Relaxed structures: Pa-3 PtAs2(100) on Fm-3m GeTe(100)

1 cell of PtAs2(100) on 2 of GeTe(100), with [001] along [001]; the film is strained by −0.9% and −0.9% in the plane and +0.6% along its normal. The learned potential PET-MAD placed the film on the substrate, for up to three pairs of terminations. DFT then relaxed up to 6 Å on each side of the interface, with the rest of the substrate held and the rest of the film rigid, and the same atoms of each slab alone.

The interface (32 As, 16 Ge, 16 Pt and 16 Te atoms), relaxed in r2SCAN+rVV10:
80
Lattice="4.2036 4.2036 0 -4.2036 4.2036 0 0 0 60.48" pbc="T T F"
Te 0.001 4.084 7.413
Te 0.001 8.287 7.413
Ge -2.101 2.269 7.585
Ge 2.103 2.268 7.585
Ge -0.004 0.091 10.248
Ge -0.004 4.295 10.248
Te -2.101 6.205 10.367
Te 2.103 6.205 10.367
Te 0 0 13.39
Ge -2.102 2.102 13.39
Ge 2.102 2.102 13.39
Te 0 4.204 13.39
Ge 0 0 16.362
Te -2.102 2.102 16.362
Te 2.102 2.102 16.362
Ge 0 4.204 16.362
Te 0 0 19.334
Ge -2.102 2.102 19.334
Ge 2.102 2.102 19.334
Te 0 4.204 19.334
Ge 0 0 22.307
Te -2.102 2.102 22.307
Te 2.102 2.102 22.307
Ge 0 4.204 22.307
Te -0.013 4.194 25.179
Te -0.003 8.386 25.18
Ge -2.158 6.005 25.261
Ge 1.806 6.246 25.261
Ge -2.519 5.765 28.221
Ge 1.574 5.876 28.221
Te 0.037 3.653 28.715
Te 3.666 4.228 28.714
As -1.752 5.689 30.651
As 1.498 6.642 30.651
Pt -0.642 3.575 31.345
Pt -0.616 7.752 31.345
As 0.482 1.467 32.019
As 1.48 4.672 32.019
As -1.589 3.573 33.642
As -0.616 6.804 33.642
Pt -2.719 5.678 34.324
Pt 1.487 5.674 34.324
As 0.364 3.575 35.04
As 3.589 4.554 35.039
As -1.743 5.682 36.627
As 1.487 6.65 36.628
Pt -0.611 3.575 37.338
Pt -0.612 7.778 37.337
As 0.519 1.467 38.046
As 1.494 4.706 38.045
As -1.585 3.571 39.642
As -0.612 6.806 39.644
Pt -2.716 5.677 40.354
Pt 1.487 5.677 40.352
As 0.357 3.582 41.063
As 3.586 4.547 41.061
As -1.743 5.682 42.66
As 1.487 6.65 42.661
Pt -0.611 3.575 43.371
Pt -0.612 7.778 43.37
As 0.519 1.467 44.079
As 1.494 4.706 44.078
As -1.585 3.571 45.675
As -0.612 6.806 45.677
Pt -2.716 5.677 46.387
Pt 1.487 5.677 46.385
As 0.357 3.582 47.096
As 3.586 4.547 47.093
As -1.733 5.675 48.697
As 1.481 6.665 48.695
Pt -0.627 3.575 49.398
Pt -0.621 7.77 49.398
As 0.5 1.467 50.064
As 1.477 4.696 50.065
As -1.574 3.595 51.8
As -0.599 6.827 51.799
Pt 1.452 1.524 52.279
Pt 1.528 5.646 52.28
As 0.474 3.609 53.087
As 3.618 4.67 53.088

The strained slab of Pa-3 PtAs2(100) alone (32 As and 16 Pt atoms), relaxed in r2SCAN+rVV10:
48
Lattice="4.2036 4.2036 0 -4.2036 4.2036 0 0 0 35.84" pbc="T T F"
As -2.566 2.671 6.68
As -1.518 5.826 6.68
Pt -0.545 3.715 7.536
Pt -0.474 7.848 7.536
As 0.642 1.582 8.001
As 1.596 4.83 8.001
As -1.594 3.572 9.693
As -0.616 6.798 9.692
Pt -2.711 5.696 10.376
Pt 1.506 5.681 10.377
As 0.375 3.586 11.085
As 3.601 4.564 11.084
As -1.732 5.692 12.686
As 1.498 6.66 12.687
Pt -0.6 3.585 13.397
Pt -0.601 7.788 13.396
As 0.53 1.476 14.105
As 1.505 4.716 14.104
As -1.573 3.58 15.701
As -0.6 6.816 15.703
Pt -2.704 5.687 16.413
Pt 1.498 5.687 16.411
As 0.368 3.592 17.122
As 3.597 4.557 17.119
As -1.732 5.692 18.719
As 1.498 6.66 18.72
Pt -0.6 3.585 19.43
Pt -0.601 7.788 19.429
As 0.53 1.476 20.138
As 1.505 4.716 20.137
As -1.573 3.58 21.734
As -0.6 6.816 21.736
Pt -2.704 5.687 22.446
Pt 1.498 5.687 22.444
As 0.368 3.592 23.155
As 3.597 4.557 23.152
As -1.722 5.685 24.755
As 1.493 6.675 24.754
Pt -0.616 3.584 25.457
Pt -0.609 7.779 25.456
As 0.511 1.477 26.123
As 1.488 4.706 26.124
As -1.563 3.605 27.858
As -0.588 6.837 27.858
Pt 1.463 1.533 28.337
Pt 1.54 5.655 28.339
As 0.486 3.619 29.146
As 3.629 4.68 29.147
